Relaxed crystal structures

CdGeSb2Br4 (P3m1), relaxed in HSE06+D3:
{"group": "P3m1", "cell": {"a": 4.01, "c": 17.005}, "sites": [["Cd", "1c", "2/3", "1/3", 0], ["Br", "1a", 0, 0, 0.0903], ["Br", "1c", "2/3", "1/3", 0.2702], ["Ge", "1a", 0, 0, 0.3627], ["Br", "1b", "1/3", "2/3", 0.4558], ["Sb", "1c", "2/3", "1/3", 0.6342], ["Sb", "1a", 0, 0, 0.7292], ["Br", "1b", "1/3", "2/3", 0.9096]]}

MgGeSb2I4 (P3m1), relaxed in HSE06+D3:
{"group": "P3m1", "cell": {"a": 4.115, "c": 17.901}, "sites": [["Mg", "1c", "2/3", "1/3", 0], ["I", "1a", 0, 0, 0.0922], ["I", "1c", "2/3", "1/3", 0.2791], ["Ge", "1a", 0, 0, 0.3773], ["I", "1b", "1/3", "2/3", 0.4761], ["Sb", "1c", "2/3", "1/3", 0.6429], ["Sb", "1a", 0, 0, 0.7307], ["I", "1b", "1/3", "2/3", 0.9079]]}

Ge2SbSeBr2 (P-3m1), relaxed in HSE06+D3:
{"group": "P-3m1", "cell": {"a": 3.976, "c": 23.374}, "sites": [["Sb", "2d", "1/3", "2/3", 0.0348], ["Br", "2c", 0, 0, 0.1628], ["Ge", "2d", "2/3", "1/3", 0.2314], ["Se", "2d", "1/3", "2/3", 0.2992], ["Ge", "2c", 0, 0, 0.3677], ["Br", "2d", "2/3", "1/3", 0.4358]]}

Pb3Sb2Se5Br2 (P-3m1), relaxed in HSE06+D3:
{"group": "P-3m1", "cell": {"a": 4.13, "c": 22.971}, "sites": [["Se", "1a", 0, 0, 0], ["Pb", "2d", "1/3", "2/3", 0.0802], ["Se", "2d", "2/3", "1/3", 0.1595], ["Sb", "2c", 0, 0, 0.2376], ["Se", "2d", "1/3", "2/3", 0.2999], ["Br", "2d", "2/3", "1/3", 0.4213], ["Pb", "1b", 0, 0, 0.5]]}

MgSnSb2Br4 (P3m1), relaxed in HSE06+D3:
{"group": "P3m1", "cell": {"a": 4.021, "c": 17.281}, "sites": [["Mg", "1c", "2/3", "1/3", 0], ["Br", "1a", 0, 0, 0.0814], ["Br", "1c", "2/3", "1/3", 0.2593], ["Sn", "1a", 0, 0, 0.364], ["Br", "1b", "1/3", "2/3", 0.4691], ["Sb", "1c", "2/3", "1/3", 0.6433], ["Sb", "1a", 0, 0, 0.7365], ["Br", "1b", "1/3", "2/3", 0.9186]]}

SnSb2Se5 (C2/m), relaxed in HSE06+D3:
{"group": "C2/m", "cell": {"a": 20.357, "b": 3.893, "c": 11.632, "beta": 119.02}, "sites": [["Sn", "4i", 0.1563, 0, 0.4539], ["Sb", "4i", 0.2023, 0, 0.0962], ["Sb", "4i", 0.4553, 0, 0.236], ["Se", "4i", 0.0391, 0, 0.2099], ["Se", "4i", 0.1763, 0, 0.8537], ["Se", "4i", 0.2918, 0, 0.6559], ["Se", "4i", 0.4042, 0, 0.9786], ["Se", "4i", 0.3984, 0, 0.4658]]}
